Relaxed structures from a DFT study of SiCl2N(CH3)2 adsorbed on Si-terminated hexagonal MoSi2(10-11)

They can include metastable forms and reference structures, such as a clean host or a free molecule. Learned potentials proposed many of the starting structures, and made any amorphous part.

A slab (C2Cl2H6Mo18NSi43), relaxed in rev-vdW-DF2 with the first 27 atoms held:
72
Lattice="10.3614 0 0 -1.1248 10.3002 0 0 0 25" pbc="T T F"
Si 4.466 0.665 6
Si 9.451 2.389 6.018
Si 7.545 4.098 6
Si 2.169 5.822 6.018
Si 0.262 7.532 6
Si 5.248 9.255 6.018
Si 1.502 1.751 6.596
Si 4.58 5.184 6.596
Si 7.659 8.617 6.596
Si 7.383 1.099 7.139
Mo 5.476 2.832 7.148
Si 0.1 4.532 7.139
Mo 8.555 6.265 7.148
Si 3.179 7.965 7.139
Mo 1.273 9.699 7.148
Mo 9.818 0.487 7.717
Mo 2.536 3.92 7.717
Mo 5.614 7.354 7.717
Si 3.408 1.566 8.296
Mo 8.417 3.292 8.287
Si 6.487 4.999 8.296
Mo 1.134 6.726 8.287
Si -0.796 8.433 8.296
Mo 4.213 10.159 8.287
Si 0.491 2.657 8.839
Si 3.57 6.09 8.839
Si 6.649 9.524 8.839
Si 1.393 0.364 9.368
Si 6.368 2.105 9.423
Si 4.477 3.805 9.37
Si 9.453 5.54 9.447
Si 7.53 7.242 9.377
Si 2.153 8.961 9.431
Si 8.773 1.476 10.074
Si 1.499 4.905 10.063
Si 4.565 8.348 10.084
Mo 2.36 2.547 10.46
Mo 5.438 5.993 10.473
Mo 8.498 9.413 10.468
Si 4.273 0.832 10.576
Si 7.361 4.277 10.59
Si 0.075 7.667 10.665
Mo 6.699 0.202 11.171
Mo 9.793 3.621 11.169
Mo 2.526 7.05 11.177
Mo 5.267 3.05 11.614
Mo 1.052 9.919 11.608
Mo 8.355 6.475 11.716
Si 0.292 1.254 11.845
Si 3.391 4.707 11.818
Si 6.475 8.158 11.848
Si 7.677 2.411 12.213
Si 3.453 9.29 12.226
Si 0.465 5.736 12.413
Si 1.512 3.357 12.742
Si 8.722 0.071 12.83
Si 3.254 1.719 12.829
Si 6.176 5.143 12.803
Si 4.598 6.931 12.825
Si 9.318 8.729 12.788
Si 8.713 6.025 14.153
H 0.643 8.067 14.336
N 0.273 5.947 14.414
H 2.021 7.062 14.847
C 0.93 7.188 14.924
H 0.372 3.888 15.016
Cl 8.179 4.191 15.126
H 1.88 4.836 15.246
C 0.781 4.863 15.299
Cl 8.118 7.346 15.684
H 0.641 7.349 15.973
H 0.471 5.081 16.333

A slab (C2Cl2H6Mo18NSi43), relaxed in rev-vdW-DF2 with the first 27 atoms held:
72
Lattice="10.3614 0 0 -1.1248 10.3002 0 0 0 25" pbc="T T F"
Si 4.466 0.665 6
Si 9.451 2.389 6.018
Si 7.545 4.098 6
Si 2.169 5.822 6.018
Si 0.262 7.532 6
Si 5.248 9.255 6.018
Si 1.502 1.751 6.596
Si 4.58 5.184 6.596
Si 7.659 8.617 6.596
Si 7.383 1.099 7.139
Mo 5.476 2.832 7.148
Si 0.1 4.532 7.139
Mo 8.555 6.265 7.148
Si 3.179 7.965 7.139
Mo 1.273 9.699 7.148
Mo 9.818 0.487 7.717
Mo 2.536 3.92 7.717
Mo 5.614 7.354 7.717
Si 3.408 1.566 8.296
Mo 8.417 3.292 8.287
Si 6.487 4.999 8.296
Mo 1.134 6.726 8.287
Si -0.796 8.433 8.296
Mo 4.213 10.159 8.287
Si 0.491 2.657 8.839
Si 3.57 6.09 8.839
Si 6.649 9.524 8.839
Si 1.392 0.373 9.372
Si 6.375 2.104 9.43
Si 4.46 3.804 9.398
Si 9.436 5.532 9.43
Si 7.551 7.237 9.374
Si 2.163 8.975 9.416
Si 8.778 1.479 10.073
Si 1.473 4.914 10.069
Si 4.577 8.332 10.056
Mo 2.36 2.566 10.48
Mo 5.423 5.983 10.483
Mo 8.501 9.425 10.485
Si 4.275 0.862 10.597
Si 7.346 4.266 10.622
Si 0.067 7.697 10.581
Mo 6.697 0.191 11.145
Mo 9.795 3.615 11.176
Mo 2.497 7.068 11.167
Mo 8.351 6.491 11.612
Mo 1.053 9.91 11.605
Mo 5.255 3.078 11.723
Si 0.295 1.256 11.85
Si 3.336 4.727 11.808
Si 6.484 8.157 11.842
Si 3.458 9.254 12.148
Si 7.687 2.346 12.226
Si 0.386 5.84 12.236
Si 1.489 3.451 12.835
Si 6.338 5.291 12.832
Si 4.58 6.931 12.815
Si 9.38 8.607 12.833
Si 8.746 0.004 12.858
Si 3.049 1.602 12.896
Si 4.948 3.021 14.233
H 5.372 0.201 14.358
N 3.776 1.568 14.74
H 2.729 9.759 14.974
C 4.528 0.326 15.052
Cl 6.664 2.607 15.425
Cl 4.061 4.536 15.416
H 2.113 2.618 15.558
H 2.085 0.841 15.779
C 2.726 1.738 15.778
H 4.932 0.396 16.073
H 3.198 1.856 16.764

A slab (C2Cl2H6Mo18NSi43), relaxed in rev-vdW-DF2 with the first 27 atoms held:
72
Lattice="10.3614 0 0 -1.1248 10.3002 0 0 0 25" pbc="T T F"
Si 4.466 0.665 6
Si 9.451 2.389 6.018
Si 7.545 4.098 6
Si 2.169 5.822 6.018
Si 0.262 7.532 6
Si 5.248 9.255 6.018
Si 1.502 1.751 6.596
Si 4.58 5.184 6.596
Si 7.659 8.617 6.596
Si 7.383 1.099 7.139
Mo 5.476 2.832 7.148
Si 0.1 4.532 7.139
Mo 8.555 6.265 7.148
Si 3.179 7.965 7.139
Mo 1.273 9.699 7.148
Mo 9.818 0.487 7.717
Mo 2.536 3.92 7.717
Mo 5.614 7.354 7.717
Si 3.408 1.566 8.296
Mo 8.417 3.292 8.287
Si 6.487 4.999 8.296
Mo 1.134 6.726 8.287
Si -0.796 8.433 8.296
Mo 4.213 10.159 8.287
Si 0.491 2.657 8.839
Si 3.57 6.09 8.839
Si 6.649 9.524 8.839
Si 1.392 0.373 9.372
Si 6.375 2.104 9.43
Si 4.46 3.804 9.398
Si 9.436 5.532 9.43
Si 7.551 7.237 9.374
Si 2.163 8.975 9.416
Si 8.778 1.479 10.073
Si 1.472 4.914 10.069
Si 4.576 8.332 10.056
Mo 2.36 2.566 10.48
Mo 5.423 5.983 10.484
Mo 8.501 9.425 10.486
Si 4.274 0.862 10.597
Si 7.347 4.266 10.623
Si 0.067 7.697 10.582
Mo 6.697 0.191 11.144
Mo 9.794 3.615 11.176
Mo 2.497 7.067 11.167
Mo 8.351 6.491 11.612
Mo 1.053 9.91 11.605
Mo 5.255 3.078 11.724
Si 0.295 1.256 11.849
Si 3.336 4.726 11.807
Si 6.484 8.157 11.84
Si 3.458 9.254 12.148
Si 7.687 2.346 12.226
Si 0.386 5.839 12.236
Si 1.488 3.45 12.836
Si 6.337 5.292 12.832
Si 4.58 6.933 12.814
Si 9.379 8.608 12.833
Si 8.745 0.007 12.857
Si 3.05 1.602 12.897
Si 4.943 3.027 14.234
H 5.384 0.214 14.349
N 3.779 1.566 14.74
C 4.543 0.33 15.047
H 2.751 9.757 14.97
Cl 6.659 2.628 15.431
Cl 4.042 4.539 15.41
H 2.111 2.601 15.561
H 2.099 0.826 15.787
C 2.732 1.727 15.781
H 4.951 0.402 16.066
H 3.208 1.853 16.764

A slab (C2Cl2H6Mo18NSi43), relaxed in rev-vdW-DF2 with the first 27 atoms held:
72
Lattice="10.3614 0 0 -1.1248 10.3002 0 0 0 25" pbc="T T F"
Si 4.466 0.665 6
Si 9.451 2.389 6.018
Si 7.545 4.098 6
Si 2.169 5.822 6.018
Si 0.262 7.532 6
Si 5.248 9.255 6.018
Si 1.502 1.751 6.596
Si 4.58 5.184 6.596
Si 7.659 8.617 6.596
Si 7.383 1.099 7.139
Mo 5.476 2.832 7.148
Si 0.1 4.532 7.139
Mo 8.555 6.265 7.148
Si 3.179 7.965 7.139
Mo 1.273 9.699 7.148
Mo 9.818 0.487 7.717
Mo 2.536 3.92 7.717
Mo 5.614 7.354 7.717
Si 3.408 1.566 8.296
Mo 8.417 3.292 8.287
Si 6.487 4.999 8.296
Mo 1.134 6.726 8.287
Si -0.796 8.433 8.296
Mo 4.213 10.159 8.287
Si 0.491 2.657 8.839
Si 3.57 6.09 8.839
Si 6.649 9.524 8.839
Si 1.38 0.379 9.395
Si 6.357 2.1 9.428
Si 4.464 3.805 9.38
Si 9.442 5.534 9.426
Si 7.555 7.237 9.372
Si 2.17 8.968 9.424
Si 8.76 1.483 10.076
Si 1.487 4.91 10.072
Si 4.579 8.334 10.05
Mo 2.336 2.565 10.472
Mo 5.422 5.986 10.485
Mo 8.518 9.428 10.48
Si 4.264 0.847 10.625
Si 7.355 4.266 10.59
Si 0.074 7.714 10.597
Mo 2.491 7.061 11.139
Mo 6.714 0.179 11.153
Mo 9.788 3.629 11.185
Mo 5.257 3.051 11.621
Mo 8.335 6.478 11.615
Mo 1.06 9.94 11.736
Si 0.288 1.298 11.818
Si 3.384 4.718 11.848
Si 6.452 8.124 11.828
Si 7.659 2.401 12.235
Si 0.398 5.834 12.221
Si 3.49 9.189 12.166
Si 8.746 0.025 12.814
Si 1.521 3.472 12.831
Si 6.29 5.174 12.842
Si 9.248 8.547 12.815
Si 3.324 1.863 12.911
Si 4.552 6.89 12.859
Si 1.056 10.05 14.26
H 3.999 10.186 14.344
N 3.427 1.131 14.758
H 5.502 1.505 14.98
C 4.803 0.658 15.06
Cl 1.785 8.388 15.344
Cl 0.585 0.351 15.511
H 2.092 2.574 15.582
C 3.073 2.139 15.792
H 3.833 2.937 15.774
H 4.83 0.225 16.07
H 3.06 1.662 16.782

A slab (C2Cl2H6Mo18NSi43), relaxed in rev-vdW-DF2 with the first 27 atoms held:
72
Lattice="10.3614 0 0 -1.1248 10.3002 0 0 0 25" pbc="T T F"
Si 4.466 0.665 6
Si 9.451 2.389 6.018
Si 7.545 4.098 6
Si 2.169 5.822 6.018
Si 0.262 7.532 6
Si 5.248 9.255 6.018
Si 1.502 1.751 6.596
Si 4.58 5.184 6.596
Si 7.659 8.617 6.596
Si 7.383 1.099 7.139
Mo 5.476 2.832 7.148
Si 0.1 4.532 7.139
Mo 8.555 6.265 7.148
Si 3.179 7.965 7.139
Mo 1.273 9.699 7.148
Mo 9.818 0.487 7.717
Mo 2.536 3.92 7.717
Mo 5.614 7.354 7.717
Si 3.408 1.566 8.296
Mo 8.417 3.292 8.287
Si 6.487 4.999 8.296
Mo 1.134 6.726 8.287
Si -0.796 8.433 8.296
Mo 4.213 10.159 8.287
Si 0.491 2.657 8.839
Si 3.57 6.09 8.839
Si 6.649 9.524 8.839
Si 1.387 0.371 9.383
Si 6.373 2.107 9.422
Si 4.464 3.805 9.379
Si 9.444 5.546 9.423
Si 7.546 7.239 9.375
Si 2.154 8.953 9.42
Si 8.77 1.472 10.072
Si 1.488 4.917 10.075
Si 4.57 8.34 10.081
Si 4.297 0.809 10.495
Mo 5.423 5.99 10.481
Mo 8.499 9.421 10.481
Mo 2.336 2.54 10.563
Si 7.342 4.275 10.58
Si 0.072 7.699 10.586
Mo 9.746 3.641 11.138
Mo 6.715 0.185 11.173
Mo 2.501 7.063 11.188
Mo 5.261 3.027 11.61
Mo 8.338 6.486 11.61
Mo 1.067 9.908 11.614
Si 0.285 1.262 11.838
Si 6.471 8.137 11.839
Si 3.404 4.704 11.861
Si 7.673 2.414 12.215
Si 3.475 9.284 12.226
Si 0.362 5.854 12.26
Si 1.355 3.598 12.718
Si 8.776 0.01 12.838
Si 3.491 1.533 12.769
Si 6.305 5.162 12.829
Si 4.566 6.872 12.841
Si 9.368 8.599 12.825
N 3.141 1.733 14.841
Si 1.671 2.848 14.89
H 0.942 10.189 14.923
H 4.582 3.305 14.988
H 5.231 1.655 15.158
H 2.697 10.066 15.219
C 2.923 0.372 15.411
C 4.39 2.315 15.418
Cl 0.122 1.842 15.819
Cl 2.136 4.431 16.149
H 2.749 0.44 16.495
H 4.299 2.393 16.512
